Relaxed crystal structures

Sc4C2OCl2 (P63mc), relaxed in r2SCAN:
{"group": "P6_3mc", "cell": {"a": 3.393, "c": 29.361}, "sites": [["Cl", "2b", "1/3", "2/3", 0], ["Sc", "2a", 0, 0, 0.058], ["C", "2b", "1/3", "2/3", 0.599], ["Sc", "2b", "1/3", "2/3", 0.1438], ["O", "2a", 0, 0, 0.1829], ["Sc", "2a", 0, 0, 0.2495], ["C", "2b", "1/3", "2/3", 0.2884], ["Sc", "2b", "1/3", "2/3", 0.832], ["Cl", "2a", 0, 0, 0.3883]]}

BeSc3C2F3 (P63mc), relaxed in r2SCAN:
{"group": "P6_3mc", "cell": {"a": 3.261, "c": 22.706}, "sites": [["F", "2b", "1/3", "2/3", 0], ["Sc", "2a", 0, 0, 0.045], ["C", "2b", "1/3", "2/3", 0.6026], ["Sc", "2b", "1/3", "2/3", 0.1564], ["F", "2a", 0, 0, 0.2074], ["Be", "2a", 0, 0, 0.2838], ["C", "2b", "1/3", "2/3", 0.3085], ["Sc", "2b", "1/3", "2/3", 0.8619], ["F", "2a", 0, 0, 0.4157]]}

Sc3AlC2OF2 (P63mc), relaxed in r2SCAN:
{"group": "P6_3mc", "cell": {"a": 3.28, "c": 23.196}, "sites": [["F", "2b", "1/3", "2/3", 0], ["Sc", "2a", 0, 0, 0.0533], ["C", "2b", "1/3", "2/3", 0.605], ["Sc", "2b", "1/3", "2/3", 0.162], ["O", "2a", 0, 0, 0.2133], ["Al", "2a", 0, 0, 0.2881], ["C", "2b", "1/3", "2/3", 0.3266], ["Sc", "2b", "1/3", "2/3", 0.8829], ["F", "2a", 0, 0, 0.4248]]}

Sc3BeC2H2F (P63mc), relaxed in r2SCAN:
{"group": "P6_3mc", "cell": {"a": 3.304, "c": 19.925}, "sites": [["H", "2b", "1/3", "2/3", 0], ["Sc", "2a", 0, 0, 0.0427], ["C", "2b", "1/3", "2/3", 0.6067], ["Sc", "2b", "1/3", "2/3", 0.1684], ["H", "2a", 0, 0, 0.2062], ["Be", "2a", 0, 0, 0.2772], ["C", "2b", "1/3", "2/3", 0.3046], ["Sc", "2b", "1/3", "2/3", 0.8661], ["F", "2a", 0, 0, 0.4239]]}

Sc4C2SBrCl (P63mc), relaxed in r2SCAN:
{"group": "P6_3mc", "cell": {"a": 3.464, "c": 31.742}, "sites": [["Cl", "2a", 0, 0, 0], ["Sc", "2b", "1/3", "2/3", 0.0522], ["C", "2b", "1/3", "2/3", 0.5907], ["Sc", "2a", 0, 0, 0.1291], ["S", "2b", "1/3", "2/3", 0.1844], ["Sc", "2a", 0, 0, 0.2398], ["C", "2b", "1/3", "2/3", 0.7782], ["Sc", "2b", "1/3", "2/3", 0.3166], ["Br", "2a", 0, 0, 0.3747]]}

Y4C2SBrCl (P63mc), relaxed in r2SCAN:
{"group": "P6_3mc", "cell": {"a": 3.725, "c": 33.58}, "sites": [["Cl", "2a", 0, 0, 0], ["Y", "2b", "1/3", "2/3", 0.0516], ["C", "2b", "1/3", "2/3", 0.5915], ["Y", "2a", 0, 0, 0.1314], ["S", "2b", "1/3", "2/3", 0.1874], ["Y", "2a", 0, 0, 0.2434], ["C", "2b", "1/3", "2/3", 0.7834], ["Y", "2b", "1/3", "2/3", 0.3232], ["Br", "2a", 0, 0, 0.3809]]}

MgBe4C2HF (P63mc), relaxed in r2SCAN:
{"group": "P6_3mc", "cell": {"a": 3.026, "c": 18.453}, "sites": [["Be", "2a", 0, 0, 0], ["C", "2b", "1/3", "2/3", 0.0304], ["Be", "2b", "1/3", "2/3", 0.5617], ["Be", "2b", "1/3", "2/3", 0.1332], ["C", "2b", "1/3", "2/3", 0.6683], ["Be", "2a", 0, 0, 0.1952], ["H", "2a", 0, 0, 0.2805], ["Mg", "2b", "1/3", "2/3", 0.8292], ["F", "2a", 0, 0, 0.3939]]}

NaBe3AlC2H2 (P63mc), relaxed in r2SCAN:
{"group": "P6_3mc", "cell": {"a": 3.107, "c": 19.713}, "sites": [["Al", "2a", 0, 0, 0], ["C", "2b", "1/3", "2/3", 0.0431], ["Be", "2b", "1/3", "2/3", 0.5827], ["Be", "2b", "1/3", "2/3", 0.1509], ["C", "2b", "1/3", "2/3", 0.6729], ["Be", "2a", 0, 0, 0.2096], ["H", "2a", 0, 0, 0.2842], ["Na", "2b", "1/3", "2/3", 0.8354], ["H", "2a", 0, 0, 0.4151]]}

LiBe3AlC2H2 (P63mc), relaxed in r2SCAN:
{"group": "P6_3mc", "cell": {"a": 3.084, "c": 19.158}, "sites": [["Al", "2a", 0, 0, 0], ["C", "2b", "1/3", "2/3", 0.0488], ["Be", "2b", "1/3", "2/3", 0.5852], ["Be", "2b", "1/3", "2/3", 0.1518], ["C", "2b", "1/3", "2/3", 0.6801], ["Be", "2a", 0, 0, 0.2129], ["H", "2a", 0, 0, 0.2914], ["Li", "2b", "1/3", "2/3", 0.8042], ["H", "2a", 0, 0, 0.4157]]}

Be5C2H2 (P63mc), relaxed in r2SCAN:
{"group": "P6_3mc", "cell": {"a": 2.996, "c": 17.739}, "sites": [["Be", "2a", 0, 0, 0], ["C", "2b", "1/3", "2/3", 0.051], ["Be", "2b", "1/3", "2/3", 0.5681], ["Be", "2b", "1/3", "2/3", 0.1521], ["C", "2b", "1/3", "2/3", 0.7022], ["Be", "2a", 0, 0, 0.2235], ["H", "2a", 0, 0, 0.3136], ["Be", "2b", "1/3", "2/3", 0.8005], ["H", "2a", 0, 0, 0.4205]]}

Be4AlC2HS (P63mc), relaxed in r2SCAN:
{"group": "P6_3mc", "cell": {"a": 3.184, "c": 22.257}, "sites": [["Al", "2a", 0, 0, 0], ["C", "2b", "1/3", "2/3", 0.0443], ["Be", "2b", "1/3", "2/3", 0.5731], ["Be", "2b", "1/3", "2/3", 0.1276], ["C", "2b", "1/3", "2/3", 0.6559], ["Be", "2a", 0, 0, 0.1825], ["S", "2a", 0, 0, 0.2772], ["Be", "2b", "1/3", "2/3", 0.742], ["H", "2a", 0, 0, 0.4294]]}

Be4AlHC2O (P63mc), relaxed in r2SCAN:
{"group": "P6_3mc", "cell": {"a": 3.005, "c": 20.429}, "sites": [["Al", "2a", 0, 0, 0], ["C", "2b", "1/3", "2/3", 0.0493], ["Be", "2b", "1/3", "2/3", 0.5806], ["Be", "2b", "1/3", "2/3", 0.1425], ["C", "2b", "1/3", "2/3", 0.6723], ["Be", "2a", 0, 0, 0.2016], ["O", "2a", 0, 0, 0.2823], ["Be", "2b", "1/3", "2/3", 0.7751], ["H", "2a", 0, 0, 0.4226]]}
